Relaxed crystal structures

Ba(IO3)2·H2O (C2/c), relaxed in r2SCAN:
{"group": "C2/c", "cell": {"a": 13.223, "b": 8.022, "c": 9.03, "beta": 131.31}, "sites": [["Ba", "4e", 0, 0.1399, 0.25], ["H", "8f", 0.033, 0.2648, 0.8626], ["I", "8f", 0.1862, 0.4642, 0.6961], ["O", "4e", 0, 0.8044, 0.25], ["O", "8f", 0.0871, 0.3443, 0.0926], ["O", "8f", 0.1467, 0.0495, 0.6336], ["O", "8f", 0.1847, 0.4077, 0.5006]]}

MgI2O8 (C2/c), relaxed in r2SCAN:
{"group": "C2/c", "cell": {"a": 9.671, "b": 11.47, "c": 4.93, "beta": 93.76}, "sites": [["Mg", "4e", 0, 0.3088, 0.25], ["I", "8f", 0.2509, 0.0834, 0.2421], ["O", "8f", 0.3597, 0.9421, 0.4308], ["O", "8f", 0.1482, 0.9543, 0.0529], ["O", "8f", 0.3769, 0.1773, 0.4039], ["O", "8f", 0.1287, 0.1859, 0.1052]]}

NaIO4 (P21/c), relaxed in PBEsol:
{"group": "P2_1/c", "cell": {"a": 6.887, "b": 4.918, "c": 5.491, "beta": 123.57}, "sites": [["Na", "2b", 0.5, 0, 0], ["I", "2a", 0, 0, 0], ["O", "4e", 0.1303, 0.2448, 0.3449], ["O", "4e", 0.2841, 0.8483, 0.1884]]}

NaIO4 (P21/c), relaxed in r2SCAN:
{"group": "P2_1/c", "cell": {"a": 7.976, "b": 5.278, "c": 7.402, "beta": 101.25}, "sites": [["Na", "4e", 0.3684, 0.784, 0.1104], ["I", "4e", 0.1723, 0.2472, 0.3017], ["O", "4e", 0.1541, 0.1315, 0.0447], ["O", "4e", 0.0467, 0.5761, 0.207], ["O", "4e", 0.3547, 0.4477, 0.3042], ["O", "4e", 0.2941, -0.0292, 0.3716]]}

NaIO4 (Pbcn), relaxed in r2SCAN:
{"group": "Pbcn", "cell": {"a": 4.839, "b": 5.473, "c": 11.541}, "sites": [["I", "4a", 0, 0, 0], ["Na", "4c", 0, 0.3393, 0.25], ["O", "8d", 0.2535, 0.2471, 0.0658], ["O", "8d", 0.8365, 1.0084, 0.1379]]}

Mg2I2O9 (Cm), relaxed in r2SCAN:
{"group": "Cm", "cell": {"a": 5.291, "b": 8.734, "c": 7.119, "beta": 102.52}, "sites": [["Mg", "4b", 0, 0.325, 0], ["I", "2a", 0.0776, 0, 0.2828], ["I", "2a", 0.1829, 0, 0.6789], ["O", "2a", 0.3411, 0, 0.1545], ["O", "4b", 0.878, 0.1534, 0.1472], ["O", "2a", 0.8596, 0, 0.4863], ["O", "4b", 0.2601, 0.141, 0.4769], ["O", "2a", 0.5224, 0, 0.815], ["O", "4b", 0.1185, 0.1622, 0.823]]}
